Relaxed structures from a DFT study of CF2 adsorbed on bare NiSi(010), in the setting Pnma, whose b is the shortest axis

They can include metastable forms and reference structures, such as a clean host or a free molecule. Learned potentials proposed many of the starting structures, and made any amorphous part.

A slab (CF2Ni40Si40), relaxed in r2SCAN+rVV10 with the first 32 atoms held:
83
Lattice="10.1792 0 0 0 11.0949 0 0 0 24" pbc="T T F"
Si 4.181 0.468 5
Si 9.271 0.468 5
Si 1.636 2.305 5
Si 6.726 2.305 5
Ni 5.048 3.819 5
Ni 10.138 3.819 5
Ni 2.503 4.502 5
Ni 7.593 4.502 5
Si 4.181 6.016 5
Si 9.271 6.016 5
Si 1.636 7.853 5
Si 6.726 7.853 5
Ni 5.048 9.367 5
Ni 10.138 9.367 5
Ni 2.503 10.049 5
Ni 7.593 10.049 5
Ni 2.586 1.046 6.674
Ni 7.676 1.046 6.674
Ni 0.041 1.728 6.674
Ni 5.131 1.728 6.674
Si 3.453 3.242 6.674
Si 8.543 3.242 6.674
Si 0.908 5.079 6.674
Si 5.998 5.079 6.674
Ni 2.586 6.593 6.674
Ni 7.676 6.593 6.674
Ni 0.041 7.276 6.674
Ni 5.131 7.276 6.674
Si 3.453 8.79 6.674
Si 8.543 8.79 6.674
Si 0.908 10.627 6.674
Si 5.998 10.627 6.674
Si 4.18 0.437 8.326
Si 9.266 0.42 8.293
Si 1.641 2.345 8.311
Si 6.697 2.339 8.302
Ni 5.036 3.838 8.35
Ni 7.577 4.524 8.349
Si 9.243 6.015 8.326
Si 1.656 7.849 8.343
Ni 5.04 9.337 8.334
Ni 10.13 9.35 8.318
Ni 7.573 10.028 8.335
Ni 10.126 3.837 8.355
Ni 2.499 4.522 8.36
Si 4.179 6.032 8.361
Si 6.737 7.823 8.379
Ni 2.489 10.026 8.378
Ni 2.571 1.039 9.945
Ni 7.654 1.048 9.884
Ni 0.035 1.709 9.903
Ni 0.034 7.285 9.927
Ni 5.134 1.695 9.987
Si 3.473 3.207 10.009
Si 8.521 3.199 9.971
Si 0.9 5.107 10.045
Si 8.573 8.823 10.042
Si 5.971 10.632 9.988
Si 0.859 10.653 10.003
Si 6.049 5.085 10.057
Ni 2.573 6.616 10.076
Ni 7.71 6.642 10.142
Ni 5.14 7.252 10.062
Si 3.468 8.763 10.056
Ni 5.074 3.742 11.533
Ni 10.098 3.719 11.482
Ni 2.466 4.439 11.53
Ni 2.417 10.044 11.511
Ni 7.545 10.159 11.519
Si 4.144 0.426 11.62
Si 9.221 0.603 11.647
Si 1.669 2.314 11.608
Ni 7.615 4.444 11.559
Si 4.201 5.833 11.608
Si 6.736 8.041 11.642
Ni 4.99 9.421 11.574
Ni 10.043 9.534 11.602
Si 6.84 2.293 11.652
Si 9.39 5.899 11.701
Si 1.507 7.912 11.667
C 0.315 6.985 12.957
F 9.718 8.038 13.503
F 0.801 6.309 14.021

A slab (CF2Ni40Si40), relaxed in r2SCAN+rVV10 with the first 32 atoms held:
83
Lattice="10.1792 0 0 0 11.0949 0 0 0 24" pbc="T T F"
Si 4.181 0.468 5
Si 9.271 0.468 5
Si 1.636 2.305 5
Si 6.726 2.305 5
Ni 5.048 3.819 5
Ni 10.138 3.819 5
Ni 2.503 4.502 5
Ni 7.593 4.502 5
Si 4.181 6.016 5
Si 9.271 6.016 5
Si 1.636 7.853 5
Si 6.726 7.853 5
Ni 5.048 9.367 5
Ni 10.138 9.367 5
Ni 2.503 10.049 5
Ni 7.593 10.049 5
Ni 2.586 1.046 6.674
Ni 7.676 1.046 6.674
Ni 0.041 1.728 6.674
Ni 5.131 1.728 6.674
Si 3.453 3.242 6.674
Si 8.543 3.242 6.674
Si 0.908 5.079 6.674
Si 5.998 5.079 6.674
Ni 2.586 6.593 6.674
Ni 7.676 6.593 6.674
Ni 0.041 7.276 6.674
Ni 5.131 7.276 6.674
Si 3.453 8.79 6.674
Si 8.543 8.79 6.674
Si 0.908 10.627 6.674
Si 5.998 10.627 6.674
Si 4.2 0.473 8.344
Si 1.609 2.306 8.327
Ni 10.121 3.796 8.35
Si 4.186 5.975 8.31
Si 9.242 5.982 8.301
Si 1.632 7.903 8.291
Si 6.725 7.886 8.325
Ni 10.118 9.389 8.335
Ni 2.495 10.067 8.318
Ni 7.585 10.08 8.335
Si 9.281 0.499 8.38
Si 6.724 2.289 8.363
Ni 5.043 3.799 8.36
Ni 2.491 4.484 8.355
Ni 7.58 4.482 8.35
Ni 5.034 9.391 8.378
Ni 2.578 1.036 9.929
Ni 2.58 6.613 9.9
Ni 0.02 7.274 9.882
Ni 5.116 7.283 9.942
Si 3.445 3.215 10.046
Si 0.887 5.123 9.97
Si 6.017 5.116 10.008
Ni 7.679 6.627 9.986
Si 3.404 8.763 10.001
Si 8.517 8.785 9.988
Si 0.938 10.593 10.042
Ni 7.685 1.069 10.065
Ni 0.075 1.679 10.144
Ni 5.117 1.705 10.078
Si 8.594 3.236 10.058
Si 6.012 10.653 10.058
Ni 5.01 3.885 11.531
Ni 2.464 4.606 11.483
Ni 7.619 4.581 11.532
Ni 10.091 9.255 11.519
Ni 4.961 9.37 11.512
Si 9.281 0.278 11.643
Si 6.745 2.491 11.607
Ni 10.161 3.878 11.559
Si 4.215 6.011 11.609
Si 1.588 7.716 11.647
Si 6.688 7.895 11.619
Ni 2.409 9.88 11.601
Ni 7.534 9.994 11.575
Si 4.049 0.408 11.669
Si 1.756 2.424 11.702
Si 9.386 6.03 11.651
C 2.864 1.343 12.962
F 2.09 0.3 13.523
F 3.361 2.029 14.015

A slab (CF2Ni40Si40), relaxed in r2SCAN+rVV10 with the first 32 atoms held:
83
Lattice="10.1792 0 0 0 11.0949 0 0 0 24" pbc="T T F"
Si 4.181 0.468 5
Si 9.271 0.468 5
Si 1.636 2.305 5
Si 6.726 2.305 5
Ni 5.048 3.819 5
Ni 10.138 3.819 5
Ni 2.503 4.502 5
Ni 7.593 4.502 5
Si 4.181 6.016 5
Si 9.271 6.016 5
Si 1.636 7.853 5
Si 6.726 7.853 5
Ni 5.048 9.367 5
Ni 10.138 9.367 5
Ni 2.503 10.049 5
Ni 7.593 10.049 5
Ni 2.586 1.046 6.674
Ni 7.676 1.046 6.674
Ni 0.041 1.728 6.674
Ni 5.131 1.728 6.674
Si 3.453 3.242 6.674
Si 8.543 3.242 6.674
Si 0.908 5.079 6.674
Si 5.998 5.079 6.674
Ni 2.586 6.593 6.674
Ni 7.676 6.593 6.674
Ni 0.041 7.276 6.674
Ni 5.131 7.276 6.674
Si 3.453 8.79 6.674
Si 8.543 8.79 6.674
Si 0.908 10.627 6.674
Si 5.998 10.627 6.674
Si 4.196 5.854 8.203
Si 9.261 5.868 8.204
Si 1.633 8.021 8.185
Si 6.715 8.013 8.209
Ni 10.094 9.446 8.31
Si 4.191 0.568 8.42
Si 9.243 0.578 8.426
Si 1.613 2.235 8.382
Ni 5.035 3.717 8.391
Ni 10.111 3.733 8.381
Ni 2.476 4.404 8.375
Ni 7.561 4.4 8.364
Ni 5.012 9.474 8.385
Ni 2.503 10.137 8.362
Ni 7.567 10.147 8.399
Si 6.716 2.185 8.454
Ni 2.597 6.628 9.596
Ni 0.04 7.273 9.648
Ni 7.669 6.623 9.66
Ni 5.108 7.274 9.665
Si 0.887 5.183 9.898
Si 5.969 5.166 9.922
Si 8.534 8.729 9.928
Si 3.374 8.75 10.002
Si 0.914 10.575 10.026
Ni 2.553 1.093 10.123
Ni 0.047 1.674 10.246
Si 3.454 3.294 10.192
Si 8.586 3.287 10.165
Si 6.051 10.555 10.215
Ni 7.659 1.093 10.304
Ni 5.072 1.654 10.286
Ni 7.575 4.899 11.497
Ni 2.458 4.961 11.492
Si 1.723 7.389 11.546
Ni 5.024 8.955 11.532
Si 6.683 2.739 11.64
Ni 4.976 4.15 11.592
Ni 10.079 4.184 11.571
Si 4.3 6.373 11.601
Si 9.352 6.402 11.609
Si 6.848 7.52 11.604
Ni 10.152 8.883 11.578
Ni 7.616 9.746 11.623
Si 4.045 11.062 11.61
Si 1.595 2.712 11.713
Si 9.405 0.082 11.77
Ni 2.206 9.778 11.765
C 0.613 10.324 12.773
F 1.982 2.126 13.158
F 0.589 10.127 14.098

A slab (CF2Ni40Si40), relaxed in r2SCAN+rVV10 with the first 32 atoms held:
83
Lattice="10.1792 0 0 0 11.0949 0 0 0 24" pbc="T T F"
Si 4.181 0.468 5
Si 9.271 0.468 5
Si 1.636 2.305 5
Si 6.726 2.305 5
Ni 5.048 3.819 5
Ni 10.138 3.819 5
Ni 2.503 4.502 5
Ni 7.593 4.502 5
Si 4.181 6.016 5
Si 9.271 6.016 5
Si 1.636 7.853 5
Si 6.726 7.853 5
Ni 5.048 9.367 5
Ni 10.138 9.367 5
Ni 2.503 10.049 5
Ni 7.593 10.049 5
Ni 2.586 1.046 6.674
Ni 7.676 1.046 6.674
Ni 0.041 1.728 6.674
Ni 5.131 1.728 6.674
Si 3.453 3.242 6.674
Si 8.543 3.242 6.674
Si 0.908 5.079 6.674
Si 5.998 5.079 6.674
Ni 2.586 6.593 6.674
Ni 7.676 6.593 6.674
Ni 0.041 7.276 6.674
Ni 5.131 7.276 6.674
Si 3.453 8.79 6.674
Si 8.543 8.79 6.674
Si 0.908 10.627 6.674
Si 5.998 10.627 6.674
Si 9.25 0.453 8.308
Si 1.678 2.309 8.339
Si 6.723 2.301 8.347
Ni 5.041 3.804 8.339
Ni 10.132 3.809 8.315
Ni 7.572 4.503 8.319
Si 4.173 5.988 8.322
Si 9.259 5.991 8.315
Si 1.617 7.857 8.333
Si 6.719 7.859 8.338
Si 4.168 0.475 8.356
Ni 2.494 4.486 8.362
Ni 5.039 9.379 8.378
Ni 10.124 9.379 8.369
Ni 2.491 10.058 8.366
Ni 7.58 10.056 8.354
Ni 0.048 1.753 9.861
Ni 7.701 1.083 10.034
Ni 5.133 1.706 10.041
Si 3.477 3.228 10.035
Si 8.546 3.267 9.994
Si 0.867 5.049 10.015
Si 6.007 5.085 10.014
Ni 2.553 6.557 9.981
Ni 7.68 6.593 9.998
Ni 0.024 7.238 9.977
Ni 5.127 7.233 9.975
Si 3.427 8.705 9.982
Si 8.532 8.756 10.008
Si 0.888 10.722 10.025
Si 6.03 10.668 10.046
Ni 2.599 1.086 10.112
Ni 5.005 9.319 11.438
Ni 2.436 4.462 11.529
Ni 10.101 9.386 11.468
Ni 2.449 9.985 11.468
Ni 7.599 10.056 11.545
Si 6.765 2.439 11.596
Ni 10.072 3.732 11.582
Ni 5.018 3.849 11.555
Ni 7.56 4.532 11.565
Si 4.159 5.934 11.605
Si 9.333 5.896 11.632
Si 1.606 7.888 11.615
Si 6.748 7.931 11.614
Si 4.179 0.331 11.682
Si 9.339 0.486 11.697
Si 1.639 2.325 11.77
C 0.042 1.894 12.634
F 4.347 0.979 13.148
F 9.93 2.172 13.939

A slab (CF2Ni40Si40), relaxed in r2SCAN+rVV10 with the first 32 atoms held:
83
Lattice="10.1792 0 0 0 11.0949 0 0 0 24" pbc="T T F"
Si 4.181 0.468 5
Si 9.271 0.468 5
Si 1.636 2.305 5
Si 6.726 2.305 5
Ni 5.048 3.819 5
Ni 10.138 3.819 5
Ni 2.503 4.502 5
Ni 7.593 4.502 5
Si 4.181 6.016 5
Si 9.271 6.016 5
Si 1.636 7.853 5
Si 6.726 7.853 5
Ni 5.048 9.367 5
Ni 10.138 9.367 5
Ni 2.503 10.049 5
Ni 7.593 10.049 5
Ni 2.586 1.046 6.674
Ni 7.676 1.046 6.674
Ni 0.041 1.728 6.674
Ni 5.131 1.728 6.674
Si 3.453 3.242 6.674
Si 8.543 3.242 6.674
Si 0.908 5.079 6.674
Si 5.998 5.079 6.674
Ni 2.586 6.593 6.674
Ni 7.676 6.593 6.674
Ni 0.041 7.276 6.674
Ni 5.131 7.276 6.674
Si 3.453 8.79 6.674
Si 8.543 8.79 6.674
Si 0.908 10.627 6.674
Si 5.998 10.627 6.674
Si 6.701 2.304 8.329
Ni 10.13 3.789 8.346
Ni 7.568 4.506 8.31
Si 4.168 5.978 8.316
Si 9.266 5.976 8.291
Si 1.642 7.898 8.302
Si 6.713 7.893 8.297
Ni 5.029 9.386 8.343
Ni 7.591 10.078 8.332
Si 4.184 0.489 8.382
Si 9.296 0.487 8.365
Si 1.627 2.275 8.367
Ni 5.03 3.796 8.369
Ni 2.493 4.458 8.389
Ni 10.136 9.397 8.356
Ni 2.488 10.077 8.365
Ni 7.682 1.064 9.949
Ni 2.574 6.605 9.932
Ni 7.69 6.625 9.917
Ni 0.042 7.274 9.898
Ni 5.129 7.267 9.935
Si 8.532 8.759 9.948
Si 8.505 3.261 9.978
Si 0.866 5.112 9.982
Si 6.016 5.12 9.987
Si 3.436 8.752 10.005
Si 6.056 10.599 10.042
Ni 2.56 1.052 10.084
Ni 0.021 1.713 10.113
Ni 5.165 1.679 10.121
Si 3.485 3.188 10.085
Si 0.85 10.658 10.092
Ni 10.043 3.846 11.531
Ni 5.064 3.874 11.544
Ni 2.452 4.567 11.454
Ni 7.589 4.614 11.502
Ni 5.052 9.26 11.518
Ni 2.408 9.933 11.549
Si 4.173 0.218 11.567
Si 4.207 5.976 11.581
Si 9.348 6.042 11.645
Si 1.592 7.793 11.633
Si 6.793 7.842 11.627
Ni 10.052 9.284 11.565
Ni 7.67 9.971 11.575
Si 1.628 2.453 11.706
Si 6.841 2.461 11.743
Si 8.866 1.193 11.944
C 9.185 10.564 12.634
F 1.822 1.774 13.152
F 9.135 10.314 13.961
